Relaxed structures from a DFT study of a free-standing (111) film of 5 cation layers cut from rhombohedral (R3) HfO2; indexed on a 5.1 × 5.1 × 5.1 Å cell, with 4 H2O taken up on each face per 44 Å² cell, faces named by its polarization as cut

They can include metastable forms, forms that only their symmetry keeps from distorting, and reference structures, such as a clean host or a free molecule. Many lattices were held, and may come from another functional. Learned potentials proposed many of the starting structures, and made any amorphous part.

A film (16 H, 20 Hf and 48 O atoms), relaxed in r2SCAN+rVV10:
84
Lattice="7.1319 0 0 3.5659 6.1764 0 0 0 33.4" pbc="T T F"
H 7.035 0.708 6.975
O 7.199 0.428 7.879
H 1.503 0.78 8.546
H 6.512 0.913 8.465
H 3.235 4.927 8.789
O 2.379 0.838 9.029
H 6.32 6.122 8.994
H 4.647 1.649 9.101
O 5.549 1.556 9.434
O 3.13 4.249 9.472
H 5.801 3.229 9.706
H 9.045 3.377 9.893
O 5.83 4.074 10.219
O 8.439 2.891 10.541
O 0.322 0.331 10.946
O 7.387 6.11 10.897
Hf 2.193 1.107 11.308
Hf 3.984 4.38 11.301
Hf 5.547 0.941 11.452
O 3.919 2.371 11.476
Hf 7.337 4.238 11.695
O 9.276 5.015 12.136
O 5.547 5.273 12.422
O 6.597 2.426 12.485
O 2.053 1.753 13.268
O 4.901 0.758 13.606
O 3.743 3.934 13.785
O 7.413 4.35 13.853
Hf 9.275 5.135 14.32
Hf 7.419 2.156 14.35
O 0.284 0.155 14.464
Hf 5.459 4.971 14.474
Hf 3.675 2.015 14.558
O 5.616 2.952 15.144
O 1.879 3.149 15.374
O 2.938 0.242 15.484
O 9.086 5.8 16.311
O 4.846 4.846 16.627
O 7.218 1.761 16.664
O 3.76 2.149 16.761
Hf 5.591 3.008 17.29
Hf 3.798 0.037 17.373
Hf 1.797 2.833 17.368
O 7.299 4.143 17.405
Hf 3.606 6.064 17.592
O 1.896 0.922 18.291
O 2.952 4.209 18.27
O 5.435 1.14 18.385
O 7.411 5.676 19.428
O 5.319 3.639 19.452
O 8.565 3.09 19.788
O 3.626 6.014 19.768
Hf 3.344 3.934 20.281
Hf 5.205 0.772 20.374
Hf 1.569 1.111 20.438
O 3.517 1.87 20.46
Hf 6.936 4.103 20.581
O 6.8 1.941 21.106
O 8.909 5.105 21.384
O 5.681 5.584 21.464
O 3.992 3.65 22.338
O 1.711 1.817 22.616
O 4.994 1.186 22.709
O 7.091 3.938 22.769
Hf 6.867 1.948 23.248
Hf 5.172 5.03 23.352
Hf 8.586 5.356 23.388
O 10.591 6.066 23.415
Hf 3.378 2.088 23.674
O 6.805 6.155 23.962
O 5.27 3.139 24.446
O 2.249 3.78 24.556
O 7.435 1.777 25.284
H 5.515 3.122 25.376
H 2.602 4.177 25.361
O 5.317 0.053 25.567
H 0.897 0.325 25.559
H 8.13 2.354 25.62
O 4.888 5.585 25.648
H 6.11 0.594 25.741
H 4.529 0.656 25.795
O 3.36 1.682 25.785
H 5.787 5.849 25.902
H 3.467 2.391 26.425

A film (16 H, 20 Hf and 48 O atoms), relaxed in r2SCAN+rVV10:
84
Lattice="7.1319 0 0 3.5659 6.1764 0 0 0 34" pbc="T T F"
H 7.066 0.872 6.981
O 7.305 0.66 7.887
H 6.581 1.093 8.501
H 3.521 5.283 8.503
H 1.737 1.07 8.574
O 3.485 4.447 9.037
O 2.59 1.088 9.07
H 4.692 1.711 9.103
H 2.776 0.145 9.242
H 2.566 4.122 9.151
O 5.586 1.588 9.45
H 5.95 3.561 9.651
O 5.977 4.385 10.167
O 8.866 3.49 10.635
O 0.513 0.516 10.83
Hf 3.989 4.638 11.21
O 3.732 0.27 11.256
Hf 2.166 1.65 11.354
Hf 5.623 1.198 11.509
O 4.125 2.676 11.519
Hf 7.453 4.505 11.745
O 9.449 5.407 12.244
O 6.979 2.524 12.285
O 5.427 5.006 12.601
O 2.185 1.841 13.359
O 5.213 1.26 13.754
O 7.604 4.419 13.846
Hf 7.349 2.312 14.311
O 3.531 4.152 14.383
Hf 9.183 5.559 14.537
Hf 5.425 5.109 14.611
O 0.377 0.369 14.712
Hf 3.64 2.208 14.807
O 3.345 0.161 15.372
O 5.749 3.192 15.351
O 1.677 2.743 15.713
O 9.176 5.713 16.531
O 3.873 2.132 16.904
O 5.064 5.179 16.89
Hf 3.622 0.034 17.431
O 6.927 1.879 17.478
Hf 5.44 3.283 17.627
Hf 1.687 2.842 17.725
O 7.335 4.27 17.858
Hf 10.636 6.126 17.953
O 2.025 0.935 18.463
O 3.203 4.049 18.481
O 5.079 0.489 18.83
O 5.448 3.419 19.641
O 8.458 2.893 20.023
O 3.72 6.04 20.031
Hf 3.477 3.929 20.533
O 6.766 5.779 20.59
Hf 5.081 0.581 20.832
Hf 1.718 1.011 20.81
O 3.605 1.994 20.96
Hf 6.886 3.847 21.054
O 6.602 1.772 21.614
O 9.003 4.831 21.551
O 4.914 4.42 21.936
O 1.74 1.176 22.817
O 4.672 0.56 23.111
O 7.103 3.799 23.168
O 3.054 3.456 23.647
Hf 6.896 1.639 23.655
Hf 8.766 4.875 23.757
Hf 4.944 4.427 23.957
O 3.427 5.878 24.122
Hf 3.262 1.578 24.301
O 5.273 2.522 24.522
O 6.237 5.786 24.864
O 8.265 2.04 25.197
H 6.827 5.396 25.554
H 8.27 2.893 25.677
O 8.392 4.713 25.756
O 4.395 4.303 26.209
O 3.659 1.749 26.336
H 4.067 3.394 26.449
H 8.895 5.296 26.352
H 6.919 1.104 26.552
H 3.799 4.968 26.58
H 5.402 1.131 26.87
H 2.937 1.464 26.905
O 6.223 0.615 27.019

A film (16 H, 20 Hf and 48 O atoms), relaxed in r2SCAN+rVV10:
84
Lattice="7.1319 0 0 3.5659 6.1764 0 0 0 35.1" pbc="T T F"
H 7.078 0.891 6.984
O 7.317 0.68 7.889
H 6.595 1.115 8.503
H 3.531 5.304 8.51
H 1.75 1.092 8.578
O 3.496 4.47 9.046
O 2.603 1.111 9.074
H 4.707 1.737 9.107
H 2.791 0.168 9.245
H 2.577 4.144 9.165
O 5.601 1.613 9.454
H 5.963 3.583 9.657
O 5.991 4.407 10.173
O 8.876 3.509 10.639
O 0.526 0.54 10.836
Hf 4.005 4.661 11.217
O 3.748 0.292 11.256
Hf 2.181 1.671 11.358
Hf 5.637 1.221 11.512
O 4.138 2.699 11.526
Hf 7.467 4.527 11.75
O 9.463 5.428 12.248
O 6.988 2.548 12.293
O 5.443 5.034 12.606
O 2.199 1.863 13.363
O 5.225 1.278 13.759
O 7.617 4.442 13.853
Hf 7.364 2.333 14.316
O 3.547 4.172 14.384
Hf 9.199 5.578 14.542
Hf 5.44 5.129 14.617
O 0.392 0.39 14.719
Hf 3.654 2.228 14.812
O 3.355 0.183 15.382
O 5.762 3.211 15.355
O 1.692 2.769 15.715
O 9.189 5.732 16.536
O 3.884 2.155 16.911
O 5.076 5.194 16.897
Hf 3.637 0.054 17.44
O 6.944 1.9 17.475
Hf 5.455 3.3 17.634
Hf 1.703 2.863 17.727
O 7.351 4.29 17.865
Hf 10.649 6.146 17.956
O 2.037 0.954 18.465
O 3.213 4.072 18.492
O 5.094 0.52 18.832
O 5.462 3.434 19.647
O 8.473 2.907 20.03
O 3.724 6.068 20.036
Hf 3.488 3.948 20.541
O 6.789 5.8 20.578
Hf 5.103 0.604 20.839
Hf 1.735 1.022 20.809
O 3.622 2.014 20.974
Hf 6.903 3.869 21.056
O 6.612 1.799 21.637
O 9.014 4.852 21.558
O 4.932 4.469 21.924
O 1.756 1.178 22.813
O 4.687 0.572 23.12
O 7.103 3.841 23.17
O 3.089 3.497 23.61
Hf 6.911 1.667 23.68
Hf 8.781 4.891 23.771
Hf 4.97 4.466 23.941
O 3.436 5.906 24.149
Hf 3.271 1.618 24.273
O 5.281 2.557 24.526
O 6.252 5.825 24.87
O 8.342 2.115 25.115
H 6.841 5.414 25.546
H 8.287 2.906 25.684
O 8.395 4.716 25.772
O 4.389 4.376 26.209
O 3.624 1.812 26.339
H 4.014 3.482 26.427
H 3.743 5.059 26.435
H 8.771 5.285 26.468
H 2.847 1.519 26.828
H 5.082 1.125 26.923
O 5.864 0.581 27.21
H 6.042 0.841 28.116
